Relaxed crystal structures

NaBaH3 (R-3c), relaxed in PBE:
{"group": "R-3c", "cell": {"a": 6.201, "c": 14.52}, "sites": [["Na", "6b", 0, 0, 0], ["Ba", "6a", 0, 0, 0.25], ["H", "18e", 0.4303, 0, 0.25]]}

NaBa2H5 (I4mm), relaxed in r2SCAN:
{"group": "I4mm", "cell": {"a": 4.431, "c": 14.147}, "sites": [["Na", "2a", 0, 0, 0.01], ["Ba", "2a", 0, 0, 0.3542], ["Ba", "2a", 0, 0, 0.6519], ["H", "4b", 0, 0.5, 0.9936], ["H", "4b", 0, 0.5, 0.267], ["H", "2a", 0, 0, 0.1613]]}

RbNa2BaH5 (P4/mmm), relaxed in r2SCAN:
{"group": "P4/mmm", "cell": {"a": 4.443, "c": 8.843}, "sites": [["Rb", "1a", 0, 0, 0], ["Ba", "1b", 0, 0, 0.5], ["Na", "2h", 0.5, 0.5, 0.2446], ["H", "1c", 0.5, 0.5, 0], ["H", "4i", 0, 0.5, 0.3188]]}

RbNa2BaH5 (Amm2), relaxed in r2SCAN:
{"group": "Amm2", "cell": {"a": 4.325, "b": 8.266, "c": 9.056}, "sites": [["Ba", "2a", 0, 0, 0], ["Rb", "2a", 0, 0, 0.5558], ["Na", "4e", 0.5, 0.2411, 0.2783], ["H", "4d", 0, 0.1973, 0.2765], ["H", "2b", 0.5, 0, 0.7949], ["H", "4e", 0.5, 0.2893, 0.5319]]}
